Relaxed structures from a DFT study of these cases:
- Al on In's site with added H near the interface of amorphous Al2O3 on bixbyite In2O3(001)
- Al on In's site near the interface of amorphous Al2O3 on bixbyite In2O3(001)

They can include metastable forms and reference structures, such as a clean host or a free molecule. Learned potentials proposed many of the starting structures, and made any amorphous part.

A periodic cell (Al45In47O138, charge -1, net moment 1 μB), relaxed in r2SCAN:
230
Lattice="10.1571 0 0 0 10.1571 0 0 0 26.5713" pbc="T T T"
O 6.494 4.038 0.118
O 1.965 4.513 0.261
O 3.89 9.482 0.339
In 2.684 7.78 0.961
In 7.883 2.702 1.128
In 0.097 4.963 1.103
In 0.223 9.845 1.076
In 2.719 2.795 1.248
In 7.619 7.764 1.152
In 5.298 0.58 1.26
In 5.369 5.444 1.274
O 9.324 1.254 2.1
O 1.212 6.45 2.143
O 6.323 9.105 2.138
O 4.215 4.041 2.238
O 4.021 6.802 2.332
O 1.733 9.182 2.412
O 8.746 4.143 2.49
O 6.813 6.348 2.533
O 9.089 8.668 2.469
O 3.673 1.347 2.552
O 6.515 1.753 2.629
O 1.377 3.649 2.683
In 7.84 0.132 3.344
In 2.673 5.256 3.336
In 9.991 2.682 3.705
In 0.493 7.773 3.668
In 5.533 7.769 3.689
In 4.93 2.689 3.787
In 2.673 0.167 4.01
In 7.803 5.232 4.084
O 9.119 6.82 4.824
O 4.013 8.736 4.766
O 8.758 1.276 4.893
O 1.363 1.719 4.855
O 6.455 3.687 4.855
O 3.67 4.15 4.931
O 1.74 6.365 4.893
O 6.806 9.198 4.869
O 1.26 9.122 5.222
O 4.11 1.348 5.295
O 9.225 4.039 5.277
O 6.334 6.447 5.257
In 0.174 5.593 6.244
In 2.689 7.786 6.234
In 7.776 7.788 6.238
In 5.244 9.978 6.226
In 0.168 0.504 6.259
In 2.699 2.718 6.26
In 7.789 2.701 6.258
In 5.232 4.914 6.28
O 6.349 1.367 7.212
O 4.106 6.451 7.225
O 9.205 9.123 7.217
O 1.273 4.055 7.255
O 1.722 1.304 7.613
O 6.823 4.131 7.597
O 8.752 6.359 7.596
O 6.43 8.758 7.644
O 3.66 9.218 7.557
O 9.119 1.748 7.691
O 4.023 3.683 7.726
O 1.354 6.829 7.664
In 7.772 0.162 8.438
In 2.66 5.256 8.489
In 0.492 2.738 8.812
In 5.589 2.708 8.803
In 9.966 7.748 8.807
In 4.895 7.798 8.768
In 2.692 0.17 9.115
In 7.823 5.229 9.143
O 4.017 1.749 9.949
O 6.463 6.818 9.855
O 1.336 8.765 9.901
O 6.822 1.288 9.978
O 9.21 3.721 10.008
O 3.672 6.38 9.976
O 8.734 9.169 9.968
O 1.574 4.292 10.108
O 6.401 4.061 10.339
O 4.093 9.148 10.334
O 1.253 1.37 10.368
O 9.3 6.32 10.426
In 5.203 0.535 11.336
In 2.653 2.71 11.329
In 7.828 2.742 11.314
Al 0.115 4.9 11.281
In 5.256 5.601 11.283
In 2.664 7.783 11.28
In 7.767 7.752 11.309
In 0.127 9.992 11.321
O 4.136 4.025 12.152
O 1.12 6.297 12.247
O 6.29 9.126 12.242
O 9.186 1.383 12.403
O 8.912 4.275 12.542
O 6.781 6.362 12.621
O 6.442 1.835 12.656
O 1.303 3.669 12.666
O 3.989 6.86 12.694
O 9.104 8.767 12.671
O 1.68 9.122 12.67
O 3.609 1.298 12.849
In 2.678 5.243 13.318
In 7.674 0.125 13.437
In 4.907 2.739 13.847
In 0.408 7.661 13.772
In 10.025 2.757 13.886
In 5.497 7.744 13.925
In 7.895 5.308 14.11
In 2.554 0.04 14.269
O 3.775 4.252 14.777
O 8.911 6.975 14.876
O 6.962 8.963 14.896
O 4.146 9.029 15.013
O 1.065 1.408 15.067
O 6.721 3.579 15.063
O 8.675 1.116 15.209
O 5.788 1.25 15.211
O 6.101 6.155 15.249
O 2.066 6.288 15.196
O 9.329 4.149 15.322
O 1.089 8.887 15.433
Al 7.25 2.005 15.771
Al 7.993 8.07 15.944
Al 4.773 0.133 16.088
Al 10.126 0.171 16.076
Al 6.035 4.748 16.24
Al 3.035 4.938 16.242
O 3.34 1.158 16.277
O 1.588 3.87 16.404
Al 1.65 7.329 16.624
Al 1.909 2.085 16.708
Al 0.043 4.779 16.703
O 9.131 9.06 16.924
O 4.628 4.093 17.089
O 0.106 6.508 17.196
O 7.465 4.876 17.383
O 7.065 7.601 17.359
O 0.623 1.077 17.518
O 7.296 2.062 17.543
O 2.849 6.138 17.587
O 5.574 9.89 17.583
O 1.462 8.508 18.011
O 9.758 3.935 18.3
Al 7.997 3.47 18.4
Al 7.597 6.318 18.397
Al 9.866 8.132 18.354
O 2.449 2.776 18.451
Al 4.17 3.199 18.53
Al 5.856 8.291 18.571
Al 6.514 0.81 18.704
O 4.142 7.986 18.963
Al 0.76 0.703 19.255
Al 1.092 3.588 19.329
Al 2.602 8.716 19.335
O 5.015 1.817 19.367
Al 3.339 6.212 19.36
O 6.216 6.595 19.398
O 8.906 6.95 19.448
O 4.284 4.566 19.632
O 6.818 9.405 19.598
O 9.744 9.534 19.604
O 2.463 0.268 19.75
O 6.935 3.911 19.71
O 7.723 1.446 20.026
O 0.307 2.191 20.152
O 1.873 4.893 20.213
O 2.106 7.327 20.284
Al 5.946 5.319 20.588
Al 8.241 9.833 20.654
Al 3.94 1.016 20.761
Al 6.495 2.569 20.903
O 4.293 6.261 21.204
Al 8.573 6.783 21.252
Al 3.7 4.247 21.4
Al 9.27 2.27 21.547
O 3.108 2.482 21.494
Al 1.668 6.169 21.624
O 5.546 1.227 21.724
O 7.315 5.675 21.727
O 5.453 3.946 21.773
O 7.906 8.372 21.794
O 3.748 9.502 21.762
O 9.18 0.541 22.008
O 10.059 6.118 21.994
O 7.765 2.95 22.093
Al 3.998 7.721 22.186
O 0.155 3.393 22.483
O 2.493 4.683 22.654
Al 1.835 2.866 22.801
O 2.405 7.36 22.849
O 1.505 0.98 22.932
Al 6.95 4.24 23.08
Al 2.948 0.004 23.195
Al 6.955 8.3 23.343
Al 0.015 0.09 23.396
Al 9.971 4.955 23.398
Al 5.746 1.195 23.471
O 5.232 7.747 23.476
O 0.121 8.585 23.947
O 6.918 10.032 23.975
O 4.123 0.932 24.112
O 6.177 2.741 24.156
O 8.444 4.675 24.162
O 6.138 5.401 24.157
O 7.964 7.381 24.431
O 0.87 5.88 24.548
Al 1.769 7.713 24.537
O 1.661 3.169 24.58
O 2.515 9.358 24.649
O 9.505 1.075 24.771
Al 4.842 6.356 24.888
Al 2.339 4.883 25.156
O 4.119 4.583 25.277
Al 7.5 5.8 25.265
Al 7.941 0.368 25.377
O 3.146 6.809 25.433
Al 9.461 7.783 25.395
Al 0.485 2.269 25.574
Al 5.284 3.277 25.576
Al 3.246 0.485 25.748
O 6.031 6.735 26.282
O 0.896 8.077 26.312
O 8.626 9.161 26.302
O 4.237 2.018 26.429
O 1.612 1.184 26.513
O 6.954 1.189 26.513
O 8.805 6.35 26.538
O 9.601 3.237 26.558

A periodic cell (Al45In47O138), relaxed in r2SCAN:
230
Lattice="10.1571 0 0 0 10.1571 0 0 0 26.5713" pbc="T T T"
O 6.476 4.024 0.137
O 1.958 4.521 0.267
O 3.877 9.483 0.35
In 2.676 7.778 0.952
In 7.874 2.699 1.126
In 0.084 4.965 1.089
In 7.602 7.763 1.143
In 0.212 9.841 1.069
In 2.707 2.795 1.24
In 5.289 0.581 1.257
In 5.349 5.441 1.263
O 9.316 1.248 2.107
O 1.198 6.445 2.147
O 6.311 9.104 2.141
O 4.199 4.043 2.243
O 4.008 6.801 2.337
O 1.719 9.179 2.418
O 8.738 4.141 2.494
O 6.796 6.346 2.534
O 9.075 8.664 2.474
O 3.661 1.348 2.557
O 6.503 1.748 2.638
O 1.369 3.641 2.686
In 7.829 0.128 3.338
In 2.658 5.252 3.327
In 9.979 2.679 3.698
In 0.482 7.771 3.661
In 5.524 7.766 3.681
In 4.916 2.688 3.781
In 2.661 0.165 4.005
In 7.791 5.231 4.077
O 9.11 6.817 4.823
O 4.006 8.732 4.764
O 8.746 1.275 4.89
O 1.35 1.715 4.855
O 6.442 3.686 4.853
O 3.658 4.148 4.931
O 1.731 6.363 4.89
O 6.797 9.194 4.868
O 1.251 9.12 5.222
O 4.098 1.344 5.295
O 9.211 4.038 5.277
O 6.324 6.444 5.256
In 0.163 5.592 6.238
In 2.679 7.783 6.229
In 7.765 7.785 6.235
In 5.234 9.973 6.221
In 0.158 0.504 6.255
In 2.688 2.715 6.254
In 7.779 2.699 6.253
In 5.222 4.909 6.276
O 6.341 1.363 7.201
O 1.264 4.053 7.243
O 4.096 6.447 7.217
O 9.193 9.122 7.207
O 1.713 1.302 7.608
O 6.815 4.128 7.591
O 8.74 6.358 7.59
O 6.418 8.755 7.638
O 3.649 9.214 7.551
O 9.112 1.746 7.683
O 4.016 3.68 7.717
O 1.341 6.826 7.655
In 7.762 0.159 8.432
In 2.65 5.253 8.48
In 0.485 2.736 8.808
In 5.582 2.706 8.799
In 9.955 7.743 8.806
In 4.883 7.795 8.766
In 2.681 0.167 9.112
In 7.815 5.227 9.143
O 6.452 6.817 9.846
O 4.007 1.745 9.935
O 1.326 8.762 9.889
O 6.811 1.288 9.964
O 9.2 3.714 9.998
O 3.659 6.382 9.963
O 8.725 9.165 9.956
O 1.569 4.282 10.086
O 6.388 4.061 10.328
O 4.082 9.147 10.324
O 1.244 1.365 10.359
O 9.291 6.314 10.415
In 5.19 0.535 11.335
In 2.644 2.706 11.325
In 7.815 2.743 11.312
Al 0.111 4.888 11.286
In 5.244 5.601 11.28
In 2.653 7.782 11.278
In 7.758 7.751 11.308
In 0.118 9.989 11.32
O 4.12 4.026 12.138
O 1.114 6.301 12.233
O 6.284 9.128 12.228
O 9.173 1.381 12.389
O 8.89 4.273 12.532
O 6.425 1.835 12.641
O 1.272 3.678 12.633
O 6.77 6.361 12.609
O 3.981 6.858 12.68
O 9.097 8.764 12.658
O 1.673 9.124 12.658
O 3.597 1.3 12.833
In 2.663 5.243 13.314
In 7.662 0.125 13.436
In 4.896 2.735 13.849
In 0.403 7.661 13.774
In 10.011 2.756 13.882
In 5.487 7.74 13.923
In 7.881 5.305 14.109
In 2.543 0.041 14.269
O 3.748 4.237 14.763
O 8.899 6.976 14.861
O 6.955 8.955 14.884
O 4.141 9.03 14.996
O 1.052 1.411 15.052
O 6.707 3.576 15.056
O 8.665 1.119 15.195
O 5.784 1.242 15.194
O 6.086 6.144 15.235
O 2.058 6.292 15.182
O 9.318 4.151 15.31
O 1.08 8.892 15.421
Al 7.241 2.003 15.768
Al 7.988 8.068 15.94
Al 4.766 0.129 16.079
Al 10.117 0.172 16.071
Al 6.032 4.746 16.242
Al 3.026 4.931 16.238
O 3.329 1.156 16.251
O 1.574 3.869 16.392
Al 1.642 7.321 16.624
Al 1.902 2.087 16.702
Al 0.029 4.775 16.7
O 9.122 9.061 16.915
O 4.616 4.091 17.077
O 0.093 6.506 17.183
O 7.461 4.873 17.379
O 7.056 7.595 17.35
O 0.619 1.076 17.51
O 7.286 2.063 17.538
O 2.838 6.133 17.58
O 5.566 9.89 17.575
O 1.452 8.505 18.003
O 9.753 3.933 18.297
O 2.443 2.779 18.442
Al 7.991 3.465 18.403
Al 7.59 6.316 18.395
Al 9.856 8.135 18.351
Al 4.165 3.202 18.527
Al 5.849 8.291 18.566
Al 6.504 0.811 18.701
O 4.133 7.984 18.954
Al 0.753 0.704 19.251
Al 1.088 3.588 19.33
Al 2.593 8.715 19.328
O 5.006 1.818 19.362
Al 3.34 6.217 19.355
O 6.21 6.597 19.396
O 8.9 6.951 19.444
O 4.279 4.57 19.627
O 6.811 9.406 19.591
O 9.736 9.537 19.598
O 2.456 0.267 19.745
O 6.929 3.915 19.71
O 7.715 1.45 20.021
O 0.3 2.192 20.151
O 1.874 4.883 20.225
O 2.099 7.324 20.278
Al 5.938 5.321 20.588
Al 8.233 9.835 20.649
Al 3.931 1.018 20.758
Al 6.487 2.571 20.902
O 4.285 6.264 21.202
Al 8.566 6.785 21.248
Al 3.687 4.249 21.397
Al 9.264 2.272 21.547
O 3.098 2.482 21.495
Al 1.662 6.171 21.62
O 5.537 1.229 21.723
O 7.306 5.68 21.732
O 5.443 3.948 21.773
O 7.899 8.374 21.792
O 3.741 9.503 21.765
O 9.171 0.542 22.006
O 10.053 6.121 21.994
O 7.757 2.951 22.094
Al 3.992 7.722 22.184
O 0.149 3.393 22.489
O 2.49 4.682 22.669
Al 1.83 2.866 22.804
O 2.4 7.359 22.849
O 1.496 0.981 22.942
Al 6.942 4.243 23.076
Al 2.941 0.005 23.196
Al 6.948 8.301 23.338
Al 0.005 0.09 23.394
Al 9.965 4.958 23.395
Al 5.737 1.197 23.468
O 5.223 7.743 23.481
O 0.116 8.586 23.954
O 6.906 10.03 23.977
O 4.115 0.933 24.118
O 6.171 2.739 24.162
O 8.439 4.678 24.163
O 6.13 5.396 24.169
O 7.955 7.387 24.436
Al 1.763 7.713 24.531
O 1.655 3.167 24.59
O 0.86 5.885 24.557
O 2.509 9.358 24.653
O 9.494 1.069 24.777
Al 4.836 6.365 24.887
Al 2.329 4.88 25.153
O 4.111 4.591 25.298
Al 7.499 5.806 25.256
Al 7.929 0.364 25.375
O 3.139 6.818 25.444
Al 9.456 7.785 25.395
Al 0.473 2.264 25.571
Al 5.274 3.278 25.575
Al 3.237 0.482 25.747
O 6.027 6.739 26.29
O 0.885 8.086 26.327
O 8.617 9.159 26.31
O 4.226 2.016 26.436
O 1.598 1.182 26.524
O 6.949 1.179 26.526
O 8.797 6.349 26.544
O 9.593 3.231 26.566

A periodic cell (Al45In47O138), relaxed in HSE06:
230
Lattice="10.1571 0 0 0 10.1571 0 0 0 26.5713" pbc="T T T"
O 9.589 3.231 0.01
O 6.44 3.989 0.192
O 1.952 4.495 0.271
O 3.877 9.498 0.371
In 2.686 7.789 0.966
In 7.876 2.693 1.141
In 0.093 4.954 1.106
In 0.22 9.848 1.092
In 7.623 7.765 1.161
In 5.298 0.581 1.267
In 2.721 2.795 1.26
In 5.367 5.443 1.287
O 9.321 1.248 2.126
O 6.325 9.101 2.149
O 1.203 6.436 2.16
O 4.199 4.055 2.265
O 4.017 6.803 2.343
O 1.723 9.18 2.433
O 8.747 4.138 2.505
O 6.809 6.351 2.547
O 9.085 8.67 2.492
O 3.672 1.351 2.573
O 6.505 1.736 2.652
O 1.379 3.637 2.701
In 2.663 5.25 3.339
In 7.836 0.132 3.352
In 9.99 2.679 3.711
In 0.493 7.768 3.671
In 5.537 7.772 3.691
In 4.923 2.691 3.792
In 2.674 0.166 4.018
In 7.803 5.231 4.089
O 9.122 6.814 4.834
O 4.021 8.735 4.773
O 8.76 1.28 4.898
O 1.361 1.712 4.868
O 6.452 3.689 4.861
O 3.67 4.145 4.944
O 1.741 6.365 4.897
O 6.806 9.194 4.876
O 1.267 9.12 5.228
O 4.11 1.344 5.303
O 9.22 4.042 5.285
O 6.338 6.445 5.262
In 0.174 5.593 6.247
In 2.691 7.783 6.234
In 7.776 7.787 6.241
In 5.245 9.976 6.229
In 0.17 0.504 6.261
In 2.701 2.715 6.265
In 7.79 2.702 6.26
In 5.233 4.911 6.282
O 6.356 1.365 7.206
O 4.105 6.448 7.222
O 9.201 9.126 7.208
O 1.279 4.056 7.251
O 1.724 1.304 7.616
O 6.825 4.13 7.595
O 8.754 6.364 7.597
O 6.428 8.76 7.641
O 3.662 9.213 7.555
O 9.127 1.746 7.684
O 4.03 3.684 7.724
O 1.351 6.825 7.657
In 7.774 0.163 8.433
In 2.662 5.257 8.485
In 0.496 2.737 8.812
In 5.595 2.711 8.802
In 9.968 7.746 8.807
In 4.894 7.798 8.768
In 2.694 0.169 9.116
In 7.826 5.231 9.147
O 6.46 6.818 9.847
O 4.022 1.745 9.94
O 1.339 8.765 9.892
O 8.741 9.166 9.949
O 6.823 1.296 9.96
O 9.208 3.715 9.996
O 3.671 6.388 9.963
O 1.58 4.278 10.083
O 6.402 4.066 10.327
O 4.093 9.152 10.322
O 1.26 1.368 10.36
O 9.301 6.316 10.413
In 5.205 0.54 11.332
In 2.657 2.711 11.327
In 7.825 2.747 11.311
Al 0.12 4.886 11.286
In 5.255 5.603 11.279
In 2.669 7.788 11.28
In 7.766 7.757 11.302
In 0.13 9.993 11.314
O 4.126 4.035 12.138
O 1.131 6.306 12.246
O 6.304 9.14 12.219
O 9.181 1.384 12.387
O 8.899 4.271 12.529
O 6.435 1.837 12.637
O 1.287 3.681 12.633
O 6.781 6.365 12.601
O 9.109 8.772 12.641
O 3.995 6.86 12.678
O 1.683 9.13 12.653
O 3.609 1.306 12.833
In 2.679 5.247 13.318
In 7.676 0.126 13.431
In 4.905 2.731 13.847
In 0.404 7.675 13.759
In 10.028 2.755 13.874
In 5.505 7.738 13.918
In 7.894 5.306 14.102
In 2.557 0.037 14.266
O 3.765 4.235 14.761
O 8.912 6.975 14.84
O 6.975 8.947 14.868
O 1.055 1.399 15.042
O 4.166 9.043 14.973
O 6.719 3.575 15.057
O 8.669 1.112 15.194
O 5.793 1.251 15.2
O 6.115 6.141 15.226
O 2.079 6.275 15.193
O 9.331 4.143 15.296
O 1.091 8.88 15.409
Al 7.252 2.004 15.771
Al 7.998 8.057 15.93
Al 4.778 0.131 16.074
Al 10.13 0.162 16.064
O 3.332 1.145 16.232
Al 6.04 4.744 16.236
Al 3.031 4.922 16.237
O 1.582 3.854 16.387
Al 1.638 7.295 16.629
Al 1.912 2.076 16.697
Al 0.036 4.76 16.691
O 9.136 9.05 16.902
O 4.625 4.094 17.078
O 0.088 6.489 17.171
O 7.066 7.598 17.349
O 7.463 4.874 17.383
O 0.637 1.062 17.503
O 7.294 2.063 17.543
O 2.835 6.118 17.587
O 5.57 9.894 17.576
O 1.454 8.483 18.006
O 9.757 3.924 18.289
Al 9.857 8.139 18.346
O 2.452 2.773 18.436
Al 7.993 3.469 18.402
Al 7.599 6.319 18.394
Al 4.171 3.206 18.53
Al 5.857 8.293 18.566
Al 6.505 0.816 18.707
O 4.141 7.976 18.947
Al 0.764 0.703 19.248
Al 1.096 3.586 19.32
Al 2.602 8.706 19.324
O 5.009 1.82 19.367
Al 3.336 6.208 19.358
O 6.224 6.6 19.398
O 8.908 6.955 19.442
O 4.289 4.57 19.629
O 6.819 9.411 19.588
O 9.74 9.542 19.589
O 2.463 0.256 19.746
O 6.94 3.914 19.716
O 7.717 1.449 20.034
O 0.305 2.192 20.142
O 1.88 4.89 20.204
O 2.12 7.327 20.289
Al 5.947 5.324 20.591
Al 8.242 9.838 20.646
Al 3.934 1.02 20.766
Al 6.492 2.576 20.911
O 4.291 6.26 21.205
Al 8.574 6.787 21.247
Al 3.696 4.25 21.394
Al 9.265 2.269 21.541
O 3.102 2.484 21.496
Al 1.677 6.168 21.622
O 5.536 1.239 21.732
O 7.316 5.682 21.732
O 5.452 3.954 21.776
O 7.906 8.378 21.792
O 3.747 9.508 21.777
O 9.19 0.541 22.006
O 10.066 6.125 21.991
O 7.762 2.95 22.104
Al 3.997 7.721 22.186
O 0.15 3.394 22.479
O 2.485 4.68 22.648
Al 1.828 2.871 22.799
O 2.412 7.355 22.859
O 1.509 0.987 22.955
Al 6.956 4.252 23.082
Al 2.954 0.011 23.209
Al 6.952 8.317 23.338
Al 0.017 0.1 23.403
Al 9.988 4.962 23.391
Al 5.742 1.211 23.477
O 5.236 7.741 23.478
O 0.135 8.599 23.971
O 6.912 10.043 23.983
O 4.125 0.939 24.133
O 6.175 2.748 24.177
O 8.457 4.707 24.159
O 6.149 5.401 24.184
O 7.967 7.425 24.445
Al 1.78 7.714 24.541
O 1.641 3.18 24.583
O 0.883 5.888 24.557
O 2.526 9.36 24.663
O 9.5 1.075 24.785
Al 4.845 6.357 24.902
Al 2.33 4.878 25.168
Al 7.522 5.848 25.241
O 4.111 4.593 25.285
Al 7.937 0.367 25.385
Al 9.473 7.811 25.411
O 3.153 6.822 25.469
Al 0.477 2.275 25.583
Al 5.271 3.28 25.588
Al 3.241 0.488 25.76
O 6.042 6.724 26.303
O 0.9 8.098 26.345
O 8.633 9.173 26.332
O 4.223 2.018 26.45
O 1.599 1.192 26.537
O 6.959 1.171 26.543
O 8.808 6.367 26.547

A periodic cell (Al45In47O138, charge -1, net moment 1 μB), relaxed in HSE06:
230
Lattice="10.1571 0 0 0 10.1571 0 0 0 26.5713" pbc="T T T"
O 6.448 3.999 0.169
O 1.948 4.484 0.258
O 3.88 9.492 0.355
In 2.683 7.788 0.971
In 7.875 2.694 1.138
In 0.097 4.948 1.115
In 0.22 9.85 1.094
In 7.63 7.765 1.166
In 5.298 0.576 1.265
In 2.725 2.794 1.262
In 5.376 5.443 1.291
O 9.32 1.252 2.114
O 6.327 9.1 2.141
O 1.206 6.439 2.151
O 4.204 4.05 2.255
O 4.02 6.801 2.331
O 1.726 9.18 2.421
O 8.746 4.138 2.496
O 6.816 6.351 2.54
O 9.09 8.672 2.482
O 3.674 1.348 2.562
O 6.507 1.739 2.638
O 1.378 3.643 2.691
In 2.669 5.253 3.344
In 7.837 0.134 3.354
In 9.993 2.68 3.713
In 0.494 7.767 3.674
In 5.536 7.772 3.694
In 4.928 2.69 3.793
In 2.675 0.167 4.018
In 7.805 5.231 4.09
O 9.122 6.815 4.831
O 4.018 8.737 4.77
O 8.762 1.279 4.897
O 1.365 1.714 4.863
O 6.455 3.688 4.859
O 3.672 4.146 4.941
O 1.741 6.365 4.896
O 6.806 9.196 4.873
O 1.265 9.12 5.223
O 4.112 1.348 5.299
O 9.224 4.04 5.28
O 6.338 6.446 5.258
In 0.176 5.591 6.248
In 2.692 7.785 6.236
In 7.778 7.788 6.242
In 5.245 9.979 6.23
In 0.171 0.503 6.262
In 2.701 2.717 6.267
In 7.79 2.702 6.261
In 5.233 4.915 6.282
O 6.354 1.367 7.215
O 4.107 6.45 7.229
O 9.204 9.126 7.217
O 1.278 4.056 7.261
O 1.722 1.306 7.619
O 6.823 4.131 7.598
O 8.757 6.363 7.601
O 6.431 8.761 7.644
O 3.664 9.216 7.56
O 9.124 1.747 7.689
O 4.027 3.687 7.731
O 1.355 6.826 7.663
In 7.775 0.164 8.436
In 2.661 5.258 8.491
In 0.493 2.739 8.814
In 5.592 2.712 8.803
In 4.897 7.799 8.767
In 9.972 7.751 8.806
In 2.696 0.172 9.116
In 7.824 5.232 9.143
O 6.462 6.818 9.856
O 1.34 8.768 9.903
O 6.825 1.295 9.972
O 4.022 1.749 9.954
O 9.208 3.722 10.004
O 3.674 6.386 9.975
O 8.741 9.169 9.961
O 1.575 4.288 10.105
O 6.405 4.065 10.337
O 4.095 9.153 10.331
O 1.259 1.373 10.368
O 9.3 6.324 10.422
In 5.21 0.538 11.331
In 2.656 2.714 11.33
In 7.828 2.745 11.311
Al 0.115 4.902 11.278
In 5.257 5.603 11.28
In 2.672 7.789 11.28
In 7.767 7.757 11.302
In 0.13 9.996 11.314
O 4.134 4.032 12.151
O 6.302 9.137 12.232
O 1.127 6.301 12.258
O 9.185 1.386 12.401
O 8.913 4.274 12.538
O 6.783 6.367 12.612
O 6.443 1.835 12.651
O 1.312 3.67 12.668
O 3.993 6.861 12.691
O 9.107 8.775 12.653
O 1.681 9.126 12.664
O 3.612 1.304 12.85
In 2.684 5.245 13.322
In 7.68 0.126 13.431
In 4.907 2.734 13.843
In 0.401 7.674 13.757
In 10.033 2.757 13.875
In 5.506 7.742 13.916
In 7.9 5.308 14.102
In 2.558 0.036 14.264
O 3.783 4.249 14.774
O 8.915 6.974 14.855
O 6.972 8.954 14.878
O 4.162 9.042 14.988
O 1.058 1.396 15.056
O 6.725 3.578 15.061
O 8.67 1.108 15.206
O 5.787 1.259 15.214
O 6.12 6.151 15.238
O 2.076 6.27 15.204
O 9.333 4.141 15.307
O 1.091 8.874 15.419
Al 7.253 2.005 15.772
Al 7.994 8.059 15.932
Al 4.775 0.134 16.081
Al 10.129 0.161 16.067
Al 6.034 4.745 16.23
Al 3.032 4.928 16.241
O 3.333 1.145 16.256
O 1.587 3.856 16.4
Al 1.639 7.304 16.626
Al 1.909 2.073 16.699
Al 0.041 4.765 16.693
O 9.135 9.048 16.909
O 4.627 4.095 17.088
O 0.093 6.492 17.183
O 7.458 4.877 17.384
O 7.065 7.603 17.355
O 0.632 1.062 17.509
O 7.295 2.062 17.546
O 2.839 6.124 17.591
O 5.569 9.893 17.582
O 1.455 8.487 18.009
O 9.754 3.927 18.291
Al 9.858 8.133 18.345
O 2.45 2.768 18.444
Al 7.991 3.474 18.396
Al 7.594 6.32 18.394
Al 4.168 3.201 18.53
Al 5.855 8.294 18.568
Al 6.507 0.815 18.707
O 4.14 7.979 18.955
Al 0.762 0.699 19.248
Al 1.093 3.584 19.318
Al 2.601 8.706 19.328
O 5.009 1.818 19.368
Al 3.33 6.205 19.361
O 6.219 6.598 19.398
O 8.904 6.953 19.442
O 4.286 4.566 19.63
O 6.817 9.41 19.591
O 9.739 9.536 19.592
O 2.46 0.256 19.747
O 6.937 3.909 19.713
O 7.717 1.445 20.036
O 0.302 2.189 20.14
O 1.875 4.893 20.195
O 2.115 7.326 20.288
Al 5.945 5.32 20.587
Al 8.242 9.833 20.647
Al 3.933 1.018 20.765
Al 6.489 2.573 20.908
O 4.287 6.258 21.201
Al 8.572 6.784 21.247
Al 3.697 4.247 21.392
Al 9.26 2.266 21.536
O 3.101 2.483 21.49
Al 1.673 6.165 21.623
O 5.535 1.236 21.729
O 7.315 5.676 21.723
O 5.45 3.951 21.771
O 7.904 8.375 21.788
O 3.743 9.506 21.769
O 9.188 0.539 22.002
O 10.062 6.12 21.986
O 7.759 2.947 22.099
Al 3.993 7.72 22.184
O 0.146 3.393 22.467
O 2.481 4.679 22.635
Al 1.824 2.869 22.792
O 1.507 0.984 22.941
O 2.407 7.356 22.853
Al 6.954 4.246 23.082
Al 2.951 0.009 23.203
Al 6.95 8.315 23.337
Al 0.017 0.099 23.401
Al 9.983 4.957 23.39
Al 5.741 1.208 23.475
O 5.235 7.745 23.467
O 0.129 8.597 23.958
O 6.914 10.043 23.975
O 4.122 0.937 24.121
O 6.171 2.748 24.166
O 8.451 4.702 24.153
O 6.146 5.404 24.166
O 7.966 7.417 24.433
O 0.881 5.882 24.542
Al 1.776 7.712 24.543
O 1.636 3.18 24.569
O 2.524 9.358 24.653
O 9.5 1.08 24.773
Al 4.841 6.344 24.898
Al 2.33 4.88 25.162
Al 7.512 5.843 25.243
O 4.109 4.581 25.262
Al 7.94 0.37 25.38
O 3.15 6.808 25.449
Al 9.468 7.807 25.405
Al 0.479 2.277 25.581
Al 5.271 3.275 25.585
Al 3.239 0.488 25.757
O 6.036 6.718 26.287
O 0.903 8.086 26.322
O 8.634 9.174 26.318
O 4.224 2.015 26.437
O 1.603 1.19 26.519
O 6.953 1.179 26.524
O 8.805 6.367 26.535
O 9.586 3.233 26.568
